Relaxed structures from a DFT study of Mg on Ga's site at the intrinsic stacking fault on (111) in GaAs (F-43m)

They can include metastable forms, forms that only their symmetry keeps from distorting, and reference structures, such as a clean host or a free molecule. Many lattices were held, and may come from another functional. Learned potentials proposed many of the starting structures, and made any amorphous part.

A periodic cell with the fault and a point defect at one site (96 As, 95 Ga and 1 Mg atoms, charge -1), relaxed in r2SCAN:
192
Lattice="12.0318 -6.9465 0 0 13.8931 0 0 0 26.2312" pbc="T T T"
As 6.014 -3.472 2.434
As 10.034 -3.478 2.429
As 4.001 -0.002 2.43
As 8.021 0 2.438
As 1.999 3.468 2.43
As 6.018 3.475 2.433
As 10.028 3.483 2.429
As 0.001 6.945 2.433
As 4.012 6.947 2.438
As 8.03 6.944 2.429
As 2.003 10.43 2.43
As 0 0.001 2.521
Ga 8.025 -4.632 3.242
Ga 6.007 -1.153 3.245
Ga 10.027 -1.166 3.245
Ga 4.007 2.314 3.242
Ga 8.029 2.321 3.245
Ga 2.006 5.781 3.245
Ga 6.025 5.794 3.246
Ga 0 9.267 3.242
Ga 4.003 9.268 3.245
Ga 1.989 -1.147 3.282
Ga 0 2.299 3.282
Ga 10.042 5.799 3.282
As 8.022 -4.631 5.706
As 2.021 -1.166 5.738
As 6.016 -1.16 5.71
As 10.028 -1.157 5.709
As 0 2.334 5.737
As 4.01 2.315 5.706
As 8.02 2.316 5.709
As 2.004 5.79 5.709
As 6.016 5.787 5.71
As 10.011 5.781 5.737
As 0 9.264 5.706
As 4.012 9.263 5.709
Ga 10.028 -5.789 6.53
Ga 4.02 -2.32 6.544
Ga 8.023 -2.316 6.524
Ga 2.005 1.158 6.53
Ga 6.015 1.157 6.523
Ga 10.027 1.16 6.523
Ga 0.001 4.642 6.543
Ga 4.01 4.631 6.523
Ga 8.013 4.626 6.543
Ga 2.006 8.106 6.523
Ga 6.017 8.104 6.523
Ga 0 11.579 6.53
As 10.025 -5.788 8.989
As 4.016 -2.319 8.998
As 8.021 -2.316 8.983
As 2.007 1.159 8.988
As 6.016 1.158 8.983
As 10.027 1.158 8.983
As 0 4.637 8.997
As 4.011 4.631 8.983
As 8.016 4.628 8.997
As 2.005 8.105 8.983
As 6.016 8.104 8.983
As 0 11.576 8.988
Ga 6.021 -3.476 9.815
Ga 10.026 -3.472 9.811
Ga 0 0 9.809
Ga 4.012 0.001 9.811
Ga 8.022 0 9.807
Ga 2.007 3.475 9.81
Ga 6.012 3.471 9.814
Ga 10.027 3.472 9.81
Ga 4.011 6.947 9.807
Ga 8.02 6.947 9.811
Ga 0 6.952 9.814
Ga 2.006 10.419 9.81
As 6.017 -3.474 12.282
As 10.025 -3.474 12.279
As 0 0 12.278
As 4.011 0.001 12.279
As 8.021 0 12.276
As 2.006 3.473 12.278
As 6.014 3.472 12.281
As 10.027 3.472 12.278
As 0 6.949 12.281
As 4.01 6.947 12.277
As 8.021 6.948 12.279
As 2.004 10.419 12.278
Ga 10.026 -5.789 13.107
Ga 4.009 -2.315 13.103
Ga 8.021 -2.315 13.108
Ga 2.004 1.157 13.107
Ga 6.016 1.157 13.107
Ga 10.025 1.158 13.107
Ga -0.001 4.63 13.102
Ga 4.01 4.632 13.107
Ga 8.021 4.631 13.102
Ga 2.006 8.104 13.107
Ga 6.015 8.103 13.108
Ga -0.001 11.578 13.107
As 10.027 -5.788 15.573
As 4.008 -2.313 15.567
As 8.021 -2.314 15.573
As 2.005 1.158 15.572
As 6.016 1.158 15.572
As 10.026 1.159 15.572
As 0 4.629 15.566
As 4.01 4.633 15.572
As 8.024 4.633 15.566
As 2.006 8.105 15.572
As 6.016 8.105 15.573
As 0 11.579 15.572
Ga 6.012 -3.47 16.39
Ga 10.028 -3.472 16.395
Ga 0.001 0.001 16.4
Ga 4.01 0 16.395
Ga 8.021 0.001 16.398
Ga 2.004 3.474 16.395
Ga 6.02 3.477 16.389
Ga 10.026 3.475 16.395
Ga 0 6.943 16.389
Ga 4.011 6.948 16.398
Ga 8.022 6.947 16.396
Ga 2.006 10.422 16.395
As 6.006 -3.467 18.838
As 10.027 -3.475 18.845
As 4.007 0.001 18.845
As 8.021 0.001 18.849
As 2.004 3.472 18.845
As 6.024 3.479 18.837
As 10.028 3.476 18.845
As 0 6.937 18.837
As 4.01 6.948 18.849
As 8.023 6.948 18.846
As 2.003 10.423 18.845
As -0.001 0.001 18.852
Ga 8.01 -4.624 19.653
Ga 2.004 -1.156 19.681
Ga 6.012 -1.154 19.669
Ga 10.026 -1.161 19.669
Ga 0 2.316 19.681
Ga 4.021 2.323 19.652
Ga 8.025 2.318 19.669
Ga 2.006 5.786 19.669
Ga 6.019 5.792 19.669
Ga 10.027 5.79 19.681
Ga 0 9.251 19.652
Ga 4.006 9.265 19.669
As 8.004 -4.62 22.095
As 1.996 -1.152 22.129
As 6.009 -1.153 22.121
As 10.026 -1.164 22.121
As 0 2.307 22.129
As 4.027 2.326 22.094
As 8.027 2.319 22.121
As 2.006 5.783 22.121
As 6.022 5.793 22.121
As 10.034 5.795 22.13
As 0 9.244 22.094
As 4.004 9.267 22.121
Ga 9.996 -5.77 22.947
Ga 4 -2.309 22.948
Ga 8.014 -2.313 22.939
Ga 2.036 1.177 22.947
Ga 6.02 1.165 22.939
Ga 10.03 1.152 22.939
Ga 0.001 4.622 22.947
Ga 4.018 4.632 22.939
Ga 8.031 4.637 22.948
Ga 2.002 8.099 22.939
Ga 6.011 8.112 22.939
Ga -0.001 11.543 22.948
As 9.964 -5.752 25.366
As 3.996 -2.306 25.401
As 8.001 -2.298 25.394
As 12.031 -2.332 25.401
As 10.022 1.133 25.393
As 2.068 1.195 25.367
As 6.039 1.168 25.393
As 4.03 4.648 25.393
As 8.036 4.641 25.401
As 2.009 8.081 25.393
As 5.991 8.114 25.393
As 0 11.506 25.367
Ga 6.002 -3.464 26.203
Ga 9.995 -3.478 26.19
Mg 0.001 0.001 26.213
Ga 4.022 0.031 26.19
Ga 8.021 0.001 26.208
Ga 10.046 3.449 26.19
Ga 2.036 3.47 26.191
Ga 6.03 3.483 26.203
Ga 0 6.931 26.203
Ga 4.01 6.947 26.208
Ga 8.01 6.978 26.19
Ga 1.986 10.397 26.191
